Relaxed point defects in Zr6O11 (Pmm2)

Each is one defect in a periodic cell, named by the atoms that it adds and removes. Nearby atoms may have rearranged, and its site needn't be the most stable one. Unless it was free, the lattice is the bulk crystal's, which may come from another functional.

One O vacancy (O87Zr48, charge +2), loosely relaxed in r2SCAN:
135
Lattice="7.174 -7.2078 0 -7.174 -7.2078 0 0 0 -15.6119" pbc="T T T"
O -3.588 -9.005 -14.592
O 0.001 -9.023 -14.578
O 3.591 -9.005 -14.593
O -3.591 -5.401 -14.579
O 0.002 -5.403 -14.581
O 3.596 -5.402 -14.579
O 0.002 -1.782 -14.574
O 0.002 -12.609 -14.466
O -1.832 -10.8 -14.035
O 1.836 -10.8 -14.035
O -5.341 -7.21 -14.029
O -1.801 -7.205 -13.977
O 1.805 -7.205 -13.977
O 5.345 -7.211 -14.03
O -1.796 -3.599 -13.973
O 1.802 -3.598 -13.973
Zr -5.358 -5.399 -13.092
Zr 5.359 -5.4 -13.093
Zr -1.778 -9.013 -13.046
Zr 1.779 -9.013 -13.047
Zr -1.803 -5.401 -13.012
Zr 1.805 -5.402 -13.013
Zr -1.779 -1.79 -13.043
Zr 1.778 -1.789 -13.043
O -3.585 -9.011 -11.954
O 3.586 -9.009 -11.954
O 0 -8.733 -11.973
O 0.002 -5.396 -11.975
O 0 -2.033 -11.957
O -3.634 -5.393 -11.934
O 3.636 -5.394 -11.934
Zr 0.001 -7.184 -10.456
Zr 0 -3.636 -10.461
Zr -3.473 -7.203 -10.412
Zr 3.477 -7.203 -10.409
Zr -3.474 -3.616 -10.408
Zr 3.476 -3.616 -10.407
Zr 0 -10.779 -10.275
Zr 0 -0.056 -10.283
O 0 -12.621 -9.434
O -3.585 -9.01 -9.395
O 0 -8.963 -9.354
O 3.584 -9.01 -9.395
O -3.608 -5.412 -9.381
O 0 -5.404 -9.359
O 3.607 -5.412 -9.381
O 0 -1.863 -9.345
O -1.761 -10.806 -8.967
O 1.761 -10.806 -8.967
O -5.417 -7.225 -8.964
O 5.417 -7.225 -8.965
O -1.837 -7.206 -8.919
O 1.837 -7.205 -8.92
O -1.848 -3.611 -8.918
O 1.847 -3.611 -8.919
Zr -5.36 -5.411 -7.855
Zr 5.359 -5.411 -7.855
Zr -1.797 -9.011 -7.838
Zr 1.796 -9.011 -7.838
Zr -1.781 -5.409 -7.835
Zr 1.781 -5.408 -7.835
Zr -1.797 -1.809 -7.834
Zr 1.796 -1.81 -7.834
O -0.001 -12.617 -6.836
O -3.586 -9.012 -6.798
O 0 -9.033 -6.789
O 3.586 -9.013 -6.798
O -3.58 -5.409 -6.799
O 0 -5.408 -6.779
O 3.58 -5.409 -6.799
O -0.001 -1.782 -6.784
O -1.801 -10.825 -6.32
O 1.8 -10.825 -6.32
O -5.374 -7.2 -6.318
O -1.787 -7.218 -6.297
O 1.786 -7.218 -6.297
O 5.372 -7.199 -6.318
O -1.787 -3.598 -6.295
O 1.786 -3.598 -6.295
Zr -0.001 -10.813 -5.252
Zr -3.586 -7.208 -5.236
Zr 0 -7.21 -5.224
Zr 3.585 -7.208 -5.236
Zr -3.588 -3.606 -5.237
Zr 0 -3.603 -5.224
Zr 3.587 -3.605 -5.237
Zr -0.001 -0.002 -5.249
O -0.001 -12.614 -4.204
O -3.587 -9.011 -4.202
O 0 -9.018 -4.194
O 3.586 -9.011 -4.202
O -3.583 -5.407 -4.2
O 0 -5.406 -4.188
O 3.582 -5.406 -4.2
O -0.001 -1.796 -4.19
O -1.797 -10.815 -3.677
O 1.796 -10.816 -3.677
O -5.378 -7.206 -3.674
O -1.79 -7.21 -3.659
O 1.79 -7.21 -3.659
O 5.377 -7.206 -3.675
O -1.79 -3.602 -3.657
O 1.79 -3.602 -3.657
Zr -5.383 -9.004 -2.632
Zr -1.791 -9.016 -2.634
Zr 1.791 -9.016 -2.635
Zr 5.383 -9.004 -2.632
Zr -5.378 -5.407 -2.634
Zr -1.79 -5.407 -2.626
Zr 1.79 -5.407 -2.626
Zr 5.378 -5.407 -2.634
O 0 -12.612 -1.551
O -3.587 -9.009 -1.588
O 0 -9.035 -1.577
O 3.587 -9.009 -1.588
O -3.584 -5.405 -1.587
O 0 -5.405 -1.573
O 3.584 -5.404 -1.588
O 0 -1.774 -1.574
O -1.792 -10.818 -1.045
O 1.792 -10.818 -1.045
O -5.383 -7.198 -1.041
O -1.785 -7.213 -1.024
O 1.785 -7.213 -1.024
O 5.383 -7.198 -1.042
O -1.785 -3.596 -1.022
O 1.785 -3.595 -1.022
Zr -3.584 -10.799 -0.017
Zr 0 -10.802 -0.03
Zr 3.584 -10.798 -0.018
Zr -3.588 -7.212 -0.018
Zr 0 -7.194 -0.006
Zr 3.588 -7.212 -0.018
Zr 0 -3.609 -0.003
Zr -0.001 -0.002 -0.026

One O vacancy (O87Zr48, charge +4), loosely relaxed in r2SCAN:
135
Lattice="7.174 -7.2078 0 -7.174 -7.2078 0 0 0 -15.6119" pbc="T T T"
Zr -0.009 -7.173 -15.607
O -3.553 -8.954 -14.581
O 0.008 -9.047 -14.563
O 3.55 -9.023 -14.587
O -3.555 -5.423 -14.564
O 3.553 -5.354 -14.573
O 0.018 -5.34 -14.564
O -0.066 -1.75 -14.552
O -0.064 -12.612 -14.444
O 1.829 -10.848 -14.13
O 1.792 -3.515 -14.052
O -1.878 -10.774 -13.99
O -5.38 -7.196 -14.045
O 1.783 -7.184 -13.967
O 5.259 -7.196 -14.003
O -1.699 -7.182 -13.938
O -1.824 -3.582 -13.928
Zr 1.779 -9.069 -13.172
Zr -5.331 -5.407 -13.117
Zr 5.287 -5.382 -13.107
Zr 1.783 -5.296 -13.147
Zr -5.398 -8.96 -13.022
Zr -1.717 -8.983 -13.018
Zr 5.34 -8.977 -13.03
Zr -1.771 -5.376 -13.006
O -3.57 -8.919 -11.965
O 3.442 -8.814 -11.909
O 0.162 -8.603 -11.913
O 3.478 -5.581 -11.904
O 0.109 -5.524 -11.897
O -3.627 -5.328 -11.931
O -0.021 -1.966 -11.927
Zr 0.05 -3.624 -10.45
Zr -3.575 -7.262 -10.419
Zr 3.508 -3.617 -10.4
Zr -0.032 -10.806 -10.254
Zr -0.272 -7.184 -10.342
Zr 3.806 -7.22 -10.313
Zr -3.45 -3.677 -10.335
Zr 0.065 -0.102 -10.297
O 0.034 -12.643 -9.437
O -3.607 -9.051 -9.387
O -3.615 -5.435 -9.361
O -0.039 -8.973 -9.305
O 3.665 -9.039 -9.345
O -0.035 -5.421 -9.318
O 3.668 -5.4 -9.35
O 0.022 -1.88 -9.324
O 1.788 -10.787 -9.052
O 1.861 -7.216 -9.103
O -1.76 -10.817 -8.971
O -5.389 -7.249 -8.968
O 5.424 -7.237 -8.992
O 1.821 -3.663 -8.957
O -1.858 -7.226 -8.936
O -1.828 -3.643 -8.924
Zr 1.803 -8.988 -7.877
Zr 1.787 -5.468 -7.871
Zr -1.777 -9.04 -7.788
Zr -5.356 -5.417 -7.848
Zr -1.769 -5.415 -7.785
Zr 5.357 -5.397 -7.809
Zr -1.801 -1.858 -7.792
Zr 1.798 -1.853 -7.808
O 0.007 -12.617 -6.831
O -3.583 -9.019 -6.786
O 0.019 -9.043 -6.775
O 3.582 -9.022 -6.785
O -3.578 -5.416 -6.785
O 0.021 -5.425 -6.763
O 3.572 -5.421 -6.79
O 0.005 -1.795 -6.765
O 1.806 -10.836 -6.37
O 1.793 -7.234 -6.377
O -1.797 -10.835 -6.332
O -5.373 -7.202 -6.334
O -1.779 -7.229 -6.309
O 5.378 -7.206 -6.337
O -1.781 -3.608 -6.311
O 1.793 -3.594 -6.316
Zr 0.023 -10.818 -5.25
Zr 3.574 -10.818 -5.235
Zr -3.59 -7.212 -5.231
Zr 0.014 -7.211 -5.223
Zr 3.589 -7.213 -5.239
Zr 0.018 -3.606 -5.213
Zr 3.579 -3.611 -5.225
Zr 0.008 -0.009 -5.245
O 0.009 -12.619 -4.202
O -3.593 -9.017 -4.194
O -0.003 -9.019 -4.189
O 3.591 -9.013 -4.197
O -3.589 -5.409 -4.195
O -0.006 -5.413 -4.179
O 3.592 -5.415 -4.195
O 0.01 -1.801 -4.18
O -1.794 -10.818 -3.68
O 1.794 -10.81 -3.718
O -5.375 -7.21 -3.688
O -1.791 -7.212 -3.667
O 1.79 -7.211 -3.693
O 5.379 -7.21 -3.684
O -1.792 -3.604 -3.663
O 1.792 -3.615 -3.678
Zr 1.79 -12.613 -2.655
Zr -1.782 -9.019 -2.644
Zr 1.784 -9.016 -2.64
Zr 5.371 -9.008 -2.637
Zr -1.783 -5.41 -2.631
Zr 1.787 -5.415 -2.622
Zr 5.363 -5.411 -2.638
Zr 1.788 -1.806 -2.646
O -3.585 -9.001 -1.582
O -0.004 -9.025 -1.567
O 3.579 -9 -1.581
O -3.589 -5.391 -1.585
O 0 -5.406 -1.56
O 3.578 -5.421 -1.58
O -0.002 -1.781 -1.564
O -0.004 -12.606 -1.544
O 1.786 -10.814 -1.094
O -5.391 -7.191 -1.054
O 1.789 -3.582 -1.052
O -1.797 -10.817 -1.043
O -1.786 -7.198 -1.016
O 1.775 -7.212 -1.026
O 5.376 -7.196 -1.034
O -1.789 -3.588 -1.021
Zr 0.002 -10.827 -0.061
Zr -3.599 -3.616 -0.053
Zr -0.007 -14.402 -0.032
Zr -3.58 -10.728 -0.032
Zr -3.598 -7.205 -0.047
Zr 3.58 -7.199 -0.025
Zr 0.004 -3.539 -0.037

One O vacancy (O87Zr48, charge -2, atomic moments summing to 1.1 μB), loosely relaxed in r2SCAN:
135
Lattice="7.174 -7.2078 0 -7.174 -7.2078 0 0 0 -15.6119" pbc="T T T"
Zr -3.571 -7.262 -15.584
Zr 3.576 -7.212 -15.605
Zr -3.563 -3.631 -15.577
Zr 3.579 -3.639 -15.61
Zr 0.007 -7.298 -15.538
Zr 0.009 -3.64 -15.481
O -3.296 -5.454 -14.684
O 3.248 -5.426 -14.707
O 0.043 -9.174 -14.562
O -3.602 -9.063 -14.605
O 3.69 -9.001 -14.593
O 0.012 -5.479 -14.571
O -0.012 -1.714 -14.579
O 0.098 -12.624 -14.544
O -1.918 -10.96 -14.11
O 5.302 -7.077 -14.112
O 2.066 -10.898 -14.002
O -1.692 -7.339 -13.963
O -5.219 -7.188 -14.015
O 1.739 -7.327 -13.945
O -1.678 -3.6 -13.867
O 1.664 -3.585 -13.893
Zr 5.426 -8.853 -13.1
Zr 1.68 -12.641 -12.958
Zr -1.688 -9.225 -13.02
Zr 1.785 -9.169 -12.964
Zr -5.389 -8.951 -12.986
Zr -1.792 -5.517 -13.031
Zr 1.833 -5.476 -13.018
Zr -1.515 -12.619 -12.846
O 3.685 -9.252 -11.979
O -3.532 -9.109 -12.019
O -3.622 -5.543 -12.018
O 3.691 -5.41 -12.033
O 0.034 -8.684 -11.939
O 0.012 -5.354 -11.938
O -0.048 -2.09 -11.948
Zr -3.459 -10.771 -10.51
Zr -0.02 -10.79 -10.496
Zr -3.549 -7.165 -10.482
Zr 7.17 -7.21 -10.461
Zr 3.689 -7.055 -10.51
Zr 0.273 -3.595 -10.464
Zr 3.49 -10.697 -10.378
Zr 0.007 -7.156 -10.427
O 0.194 -12.593 -9.526
O -3.506 -9.005 -9.432
O -0.045 -8.977 -9.385
O 3.555 -8.861 -9.421
O -3.648 -5.407 -9.432
O 3.555 -5.383 -9.383
O -0.068 -1.842 -9.378
O -0.05 -5.308 -9.337
O -1.771 -10.834 -8.923
O 1.869 -10.745 -8.895
O -5.375 -7.24 -8.892
O -1.807 -7.16 -8.893
O 5.427 -7.142 -8.921
O 1.784 -3.568 -8.897
O 1.671 -7.147 -8.849
O -2.01 -3.549 -8.839
Zr 1.786 -12.607 -7.915
Zr -1.807 -8.984 -7.9
Zr 5.358 -8.96 -7.882
Zr 1.76 -8.944 -7.87
Zr -1.825 -5.347 -7.888
Zr 1.759 -1.775 -7.855
Zr 1.731 -5.372 -7.84
Zr 5.319 -5.378 -7.848
O -0.023 -12.597 -6.873
O -3.617 -9.015 -6.822
O -0.017 -8.996 -6.788
O 3.549 -8.967 -6.803
O -3.598 -5.39 -6.812
O -0.058 -5.383 -6.761
O 3.553 -5.381 -6.803
O -0.023 -1.764 -6.79
O -1.816 -10.802 -6.295
O 1.769 -10.811 -6.28
O -5.4 -7.179 -6.283
O -1.821 -7.236 -6.273
O 1.76 -7.169 -6.251
O 5.351 -7.179 -6.286
O 1.756 -3.599 -6.26
O -1.816 -3.557 -6.25
Zr -0.022 -10.795 -5.257
Zr 3.548 -10.809 -5.253
Zr -3.613 -7.191 -5.254
Zr 7.149 -7.211 -5.253
Zr -0.042 -7.201 -5.237
Zr 3.563 -7.216 -5.235
Zr -0.036 -3.605 -5.221
Zr 3.568 -3.586 -5.246
O -0.041 -12.606 -4.236
O -3.601 -8.989 -4.213
O -0.018 -8.995 -4.19
O 3.566 -9.018 -4.198
O -3.626 -5.395 -4.215
O 0.005 -5.402 -4.166
O 3.599 -5.398 -4.221
O -0.005 -1.8 -4.195
O -1.812 -10.793 -3.675
O -5.404 -7.199 -3.653
O 5.364 -7.222 -3.674
O 1.76 -10.807 -3.648
O -1.802 -7.184 -3.644
O 1.801 -7.205 -3.63
O -1.787 -3.61 -3.62
O 1.801 -3.599 -3.629
Zr 5.352 -5.403 -2.67
Zr -5.39 -8.998 -2.612
Zr -1.796 -8.994 -2.627
Zr 1.794 -9.006 -2.607
Zr -5.353 -5.399 -2.624
Zr -1.757 -5.397 -2.582
Zr 1.764 -5.399 -2.605
Zr -1.791 -1.8 -2.604
O -0.016 -12.629 -1.603
O -0.009 -9.083 -1.574
O 3.585 -9.052 -1.59
O -3.589 -9.009 -1.601
O -3.56 -5.38 -1.621
O 3.564 -5.411 -1.629
O 0.001 -1.7 -1.59
O 0.009 -5.423 -1.539
O -1.815 -10.852 -1.081
O 5.354 -7.191 -1.075
O 1.798 -10.864 -1.009
O -1.761 -7.262 -1.019
O 1.768 -7.281 -1.017
O -5.359 -7.167 -1.026
O -1.735 -3.572 -0.978
O 1.748 -3.563 -0.995
Zr -0.037 -10.886 -0.058
Zr 7.153 -7.191 -0.055

One O vacancy (O87Zr48, charge -4), loosely relaxed in r2SCAN:
135
Lattice="7.174 -7.2078 0 -7.174 -7.2078 0 0 0 -15.6119" pbc="T T T"
Zr 0.018 -10.904 -15.59
Zr -3.581 -10.743 -15.576
Zr -0.023 -7.231 -15.574
Zr 3.612 -7.232 -15.577
Zr -3.603 -3.698 -15.589
Zr -0.003 -3.535 -15.577
O -0.144 -12.68 -14.562
O 0.069 -9.101 -14.643
O 3.518 -9.101 -14.644
O -3.485 -8.931 -14.581
O -3.441 -5.473 -14.561
O 0.106 -5.351 -14.639
O 3.485 -5.352 -14.639
O -0.097 -1.724 -14.578
O -5.378 -7.225 -14.143
O 1.794 -10.915 -14.036
O -1.837 -10.823 -13.991
O 1.794 -7.242 -13.96
O -1.748 -3.616 -13.991
O 1.797 -3.517 -13.996
O -1.409 -7.216 -13.824
O 4.997 -7.218 -13.824
Zr 1.795 -5.394 -13.059
Zr -1.772 -12.629 -13.01
Zr 1.794 -9.067 -13.012
Zr -5.382 -8.954 -13.024
Zr -1.855 -9.014 -13.022
Zr -5.38 -5.481 -13.045
Zr -1.814 -5.42 -13.007
Zr -1.732 -1.807 -13.02
O 0.02 -12.804 -11.991
O -0.045 -9.088 -12.032
O 3.631 -9.096 -12.033
O -3.627 -8.943 -11.963
O -3.607 -5.575 -11.987
O 0.005 -5.306 -11.99
O 3.585 -5.3 -11.991
O 0.039 -1.745 -11.96
Zr 0.189 -7.283 -10.582
Zr 3.405 -7.287 -10.58
Zr 0.128 -10.689 -10.488
Zr 3.456 -10.698 -10.489
Zr -3.563 -7.188 -10.436
Zr 7.151 -7.186 -10.434
Zr -0.028 -3.7 -10.439
Zr 3.612 -3.701 -10.437
O 0.051 -12.528 -9.429
O -3.674 -9.053 -9.432
O -0.164 -8.976 -9.36
O 3.748 -8.979 -9.36
O -0.013 -5.512 -9.414
O 3.597 -5.514 -9.416
O -3.65 -5.326 -9.426
O 0.077 -1.85 -9.428
O -1.921 -10.827 -8.859
O 1.792 -10.747 -8.915
O 1.793 -7.24 -8.93
O 1.794 -3.684 -8.877
O -1.677 -3.623 -8.862
O -5.392 -7.193 -8.841
O -2.037 -7.207 -8.809
O 5.619 -7.207 -8.811
Zr -1.775 -12.622 -7.892
Zr 1.795 -12.599 -7.876
Zr -1.83 -9.017 -7.862
Zr 1.796 -8.991 -7.864
Zr -1.809 -5.415 -7.891
Zr 1.794 -5.441 -7.855
Zr -1.753 -1.811 -7.866
Zr 1.794 -1.839 -7.931
O -0.009 -12.575 -6.808
O -3.641 -9.018 -6.793
O 0.008 -8.994 -6.81
O 3.584 -8.994 -6.81
O -3.576 -5.371 -6.807
O -0.022 -5.438 -6.814
O 3.61 -5.434 -6.815
O 0.053 -1.811 -6.791
O 1.796 -10.799 -6.291
O 1.796 -7.197 -6.29
O 1.793 -3.684 -6.271
O -1.798 -10.768 -6.246
O -1.81 -7.24 -6.24
O 5.399 -7.236 -6.242
O -5.38 -7.125 -6.221
O -1.786 -3.565 -6.247
Zr -0.008 -7.2 -5.253
Zr 3.599 -7.2 -5.254
Zr 0.007 -14.405 -5.221
Zr -3.596 -10.8 -5.235
Zr 0.007 -10.799 -5.24
Zr 3.584 -10.798 -5.239
Zr -3.593 -7.197 -5.22
Zr 0.01 -3.591 -5.233
O 0.017 -12.592 -4.21
O -3.607 -9.008 -4.204
O -0.027 -8.987 -4.211
O 3.618 -8.987 -4.212
O -3.599 -5.384 -4.21
O -0.037 -5.41 -4.212
O 3.628 -5.41 -4.213
O 0.024 -1.799 -4.204
O 1.795 -10.745 -3.676
O 1.795 -7.19 -3.669
O 1.795 -3.649 -3.657
O -1.793 -10.799 -3.624
O -5.377 -7.194 -3.56
O -1.819 -7.195 -3.635
O 5.41 -7.195 -3.635
O -1.789 -3.59 -3.624
Zr 1.796 -12.579 -2.604
Zr -1.767 -8.987 -2.605
Zr 1.794 -8.984 -2.604
Zr 5.357 -8.986 -2.603
Zr -1.755 -5.405 -2.606
Zr 1.795 -5.411 -2.599
Zr 5.345 -5.404 -2.606
Zr 1.795 -1.808 -2.599
O -0.02 -12.645 -1.607
O 0.004 -8.963 -1.609
O 3.585 -8.961 -1.61
O -3.563 -8.934 -1.603
O -3.563 -5.434 -1.606
O 0.012 -5.368 -1.603
O 3.578 -5.371 -1.603
O -0.019 -1.726 -1.603
O 1.795 -10.755 -1.068
O -1.785 -10.794 -1.015
O -1.78 -7.175 -0.985
O 1.793 -7.186 -1.015
O 5.372 -7.177 -0.984
O -1.799 -3.582 -1.014
O 1.796 -3.566 -1.022
Zr -6.912 -7.187 -0.213
Zr -3.843 -7.188 -0.213

One O vacancy (O87Zr48, charge +1, atomic moments summing to 0.6 μB), loosely relaxed in r2SCAN:
135
Lattice="7.174 -7.2078 0 -7.174 -7.2078 0 0 0 -15.6119" pbc="T T T"
Zr 0 -7.198 -15.604
Zr 0 -3.603 -15.602
O -3.588 -9.005 -14.592
O 0.001 -9.034 -14.577
O 3.59 -9.005 -14.592
O -3.555 -5.401 -14.594
O 0.001 -5.402 -14.587
O 3.559 -5.401 -14.594
O 0.002 -1.768 -14.573
O 0.001 -12.608 -14.51
O -1.839 -10.813 -14.012
O 1.842 -10.813 -14.012
O -5.334 -7.195 -14.007
O -1.788 -7.213 -13.971
O 1.791 -7.213 -13.972
O 5.337 -7.195 -14.008
O -1.783 -3.589 -13.968
O 1.786 -3.589 -13.968
Zr -1.756 -12.606 -13.037
Zr 1.757 -12.606 -13.036
Zr -5.393 -8.984 -13.032
Zr -1.78 -9.023 -13.034
Zr 1.781 -9.023 -13.034
Zr 5.393 -8.984 -13.032
Zr -1.811 -5.401 -13.014
Zr 1.811 -5.401 -13.014
O -3.586 -9.006 -11.961
O 3.587 -9.006 -11.961
O 0.001 -8.757 -11.97
O -3.635 -5.391 -11.96
O 0.001 -5.399 -11.978
O 3.635 -5.391 -11.96
O 0.001 -2.015 -11.956
Zr 0.001 -7.188 -10.46
Zr 0.001 -3.633 -10.466
Zr -3.505 -7.209 -10.428
Zr 3.507 -7.21 -10.428
Zr -3.504 -3.617 -10.426
Zr 3.505 -3.616 -10.426
Zr 0 -10.784 -10.334
Zr 0 -0.052 -10.339
O -0.001 -12.621 -9.482
O -3.584 -9.012 -9.405
O 0 -8.972 -9.376
O 3.583 -9.012 -9.405
O -3.614 -5.413 -9.4
O 0 -5.404 -9.366
O 3.614 -5.413 -9.4
O 0 -1.857 -9.368
O -1.76 -10.809 -8.936
O 1.76 -10.809 -8.936
O -5.419 -7.223 -8.932
O -1.834 -7.206 -8.913
O 1.833 -7.206 -8.914
O 5.418 -7.223 -8.933
O -1.846 -3.613 -8.912
O 1.845 -3.613 -8.912
Zr -1.795 -9.013 -7.85
Zr 1.795 -9.013 -7.85
Zr -5.361 -5.412 -7.867
Zr 5.36 -5.412 -7.867
Zr -1.781 -5.41 -7.847
Zr 1.781 -5.41 -7.847
Zr -1.794 -1.808 -7.846
Zr 1.794 -1.808 -7.846
O 0 -12.617 -6.853
O -3.586 -9.013 -6.805
O 0 -9.029 -6.799
O 3.586 -9.014 -6.805
O -3.582 -5.409 -6.809
O 0 -5.409 -6.786
O 3.581 -5.409 -6.809
O 0 -1.787 -6.793
O -1.8 -10.822 -6.302
O 1.8 -10.822 -6.302
O -5.374 -7.203 -6.3
O -1.788 -7.217 -6.289
O 1.788 -7.217 -6.289
O 5.373 -7.202 -6.3
O -1.788 -3.601 -6.288
O 1.787 -3.6 -6.288
Zr 0 -10.811 -5.256
Zr 0 -0.004 -5.253
Zr -3.586 -7.208 -5.239
Zr 0 -7.21 -5.229
Zr 3.585 -7.208 -5.239
Zr -3.587 -3.605 -5.24
Zr 0 -3.603 -5.227
Zr 3.587 -3.605 -5.24
O 0 -12.614 -4.216
O -3.587 -9.011 -4.204
O 0 -9.017 -4.199
O 3.587 -9.011 -4.204
O -3.582 -5.407 -4.206
O 0 -5.407 -4.191
O 3.582 -5.407 -4.206
O 0 -1.797 -4.195
O -1.797 -10.814 -3.665
O 1.797 -10.814 -3.665
O -5.377 -7.207 -3.663
O -1.789 -7.21 -3.652
O 1.79 -7.21 -3.652
O 5.377 -7.207 -3.663
O -1.79 -3.602 -3.651
O 1.79 -3.602 -3.651
Zr -5.381 -9.006 -2.627
Zr -1.793 -9.015 -2.629
Zr 1.793 -9.015 -2.629
Zr 5.381 -9.006 -2.627
Zr -5.373 -5.407 -2.633
Zr -1.787 -5.407 -2.623
Zr 1.788 -5.407 -2.624
Zr 5.374 -5.406 -2.634
O 0 -12.612 -1.571
O -3.587 -9.008 -1.59
O 0 -9.035 -1.58
O 3.587 -9.009 -1.59
O -3.582 -5.404 -1.593
O 0 -5.405 -1.575
O 3.582 -5.404 -1.593
O 0 -1.772 -1.576
O -1.794 -10.819 -1.033
O 1.795 -10.819 -1.033
O -5.38 -7.195 -1.031
O -1.783 -7.214 -1.018
O 1.784 -7.214 -1.018
O 5.38 -7.195 -1.031
O -1.784 -3.592 -1.017
O 1.784 -3.592 -1.017
Zr 0 -14.411 -0.025
Zr -3.588 -10.805 -0.002
Zr 0 -10.807 -0.028
Zr 3.588 -10.805 -0.002
Zr -3.585 -7.204 -0.002
Zr 3.585 -7.204 -0.002

One O vacancy (O87Zr48, charge +3, atomic moments summing to 0.5 μB), loosely relaxed in r2SCAN:
135
Lattice="7.174 -7.2078 0 -7.174 -7.2078 0 0 0 -15.6119" pbc="T T T"
Zr -0.004 -7.148 -15.585
O 0.006 -9.037 -14.568
O 3.545 -8.999 -14.595
O -3.551 -8.939 -14.588
O -3.515 -5.396 -14.578
O 0.006 -5.313 -14.565
O 3.524 -5.341 -14.589
O -0.052 -1.709 -14.552
O -0.056 -12.584 -14.489
O 1.832 -10.836 -14.1
O -1.893 -10.768 -13.964
O -5.352 -7.16 -14.041
O 1.752 -7.162 -13.967
O 5.26 -7.157 -14.019
O 1.777 -3.493 -14.045
O -1.697 -7.166 -13.93
O -1.814 -3.537 -13.92
Zr 1.776 -9.044 -13.161
Zr -1.833 -12.57 -13.068
Zr 1.776 -12.597 -13.071
Zr 1.791 -5.272 -13.137
Zr -1.734 -8.97 -13.013
Zr -5.415 -8.921 -13.02
Zr 5.338 -8.917 -13.023
Zr -1.789 -5.341 -13.013
O -3.583 -8.902 -11.979
O 3.442 -8.658 -11.958
O -3.648 -5.28 -11.957
O 0.148 -8.613 -11.921
O 0.1 -5.537 -11.905
O 3.506 -5.514 -11.912
O -0.027 -1.98 -11.936
Zr 0.046 -3.64 -10.45
Zr -3.643 -7.329 -10.421
Zr -0.293 -7.198 -10.353
Zr 3.51 -3.668 -10.423
Zr 0.055 -0.106 -10.382
Zr -0.029 -10.825 -10.28
Zr 3.839 -7.251 -10.327
Zr -3.476 -3.745 -10.345
O 0.028 -12.666 -9.487
O -3.614 -9.091 -9.394
O 3.655 -9.071 -9.392
O -3.63 -5.474 -9.369
O 3.665 -5.416 -9.355
O 0.004 -1.891 -9.356
O -0.032 -8.989 -9.331
O -0.04 -5.443 -9.321
O 1.871 -7.232 -9.067
O 1.779 -10.82 -9.002
O -1.744 -10.839 -8.942
O -5.396 -7.272 -8.925
O -1.859 -7.25 -8.922
O 5.413 -7.25 -8.937
O -1.836 -3.671 -8.909
O 1.805 -3.683 -8.949
Zr 1.806 -9.001 -7.898
Zr 1.788 -5.49 -7.876
Zr -5.36 -5.445 -7.854
Zr -1.772 -9.065 -7.798
Zr -1.767 -5.442 -7.785
Zr 5.358 -5.419 -7.818
Zr -1.793 -1.876 -7.818
Zr 1.791 -1.869 -7.82
O 0.006 -12.635 -6.847
O 0.026 -9.057 -6.788
O -3.582 -9.028 -6.796
O 3.585 -9.037 -6.811
O -3.582 -5.444 -6.79
O 0.024 -5.438 -6.764
O 3.573 -5.428 -6.794
O -0.003 -1.821 -6.776
O 1.797 -7.245 -6.358
O 1.809 -10.858 -6.337
O -1.794 -10.841 -6.311
O -5.378 -7.227 -6.309
O -1.774 -7.241 -6.294
O 5.377 -7.217 -6.311
O -1.784 -3.635 -6.298
O 1.794 -3.603 -6.302
Zr 0.027 -10.82 -5.251
Zr -3.589 -7.219 -5.233
Zr 0.018 -7.218 -5.224
Zr 3.591 -7.218 -5.242
Zr -3.598 -3.618 -5.238
Zr 0.015 -3.611 -5.216
Zr 3.581 -3.615 -5.228
Zr 0.002 -0.014 -5.246
O 0.011 -12.624 -4.213
O -3.59 -9.023 -4.198
O -0.001 -9.024 -4.195
O 3.595 -9.02 -4.21
O -3.585 -5.413 -4.198
O 0 -5.42 -4.179
O 3.594 -5.42 -4.201
O 0.014 -1.806 -4.184
O -1.793 -10.82 -3.667
O 1.796 -10.812 -3.696
O -5.367 -7.213 -3.674
O -1.788 -7.215 -3.656
O 1.792 -7.215 -3.682
O 5.383 -7.214 -3.675
O -1.781 -3.608 -3.653
O 1.793 -3.617 -3.668
Zr -5.369 -5.41 -2.652
Zr -1.782 -9.02 -2.637
Zr 1.791 -9.016 -2.636
Zr -1.776 -5.415 -2.627
Zr 1.785 -5.418 -2.621
Zr 5.364 -5.415 -2.639
Zr -1.797 -1.804 -2.634
Zr 1.797 -1.81 -2.642
O 0.003 -12.594 -1.566
O -3.581 -8.994 -1.586
O 0.002 -9.032 -1.574
O 3.585 -8.985 -1.59
O -3.578 -5.385 -1.589
O 0.004 -5.394 -1.557
O 3.578 -5.418 -1.59
O 0.004 -1.767 -1.567
O 1.801 -10.807 -1.075
O -1.797 -10.811 -1.028
O -5.383 -7.175 -1.047
O -1.776 -7.194 -1.009
O 1.772 -7.206 -1.021
O 5.38 -7.181 -1.039
O -1.782 -3.567 -1.012
O 1.792 -3.568 -1.045
Zr 0.014 -10.807 -0.067
Zr -0.005 -14.369 -0.039
Zr -3.579 -10.718 -0.016
Zr -3.589 -7.178 -0.031
Zr 3.583 -7.17 -0.022
Zr -3.582 -3.602 -0.031
Zr 0.01 -3.511 -0.022
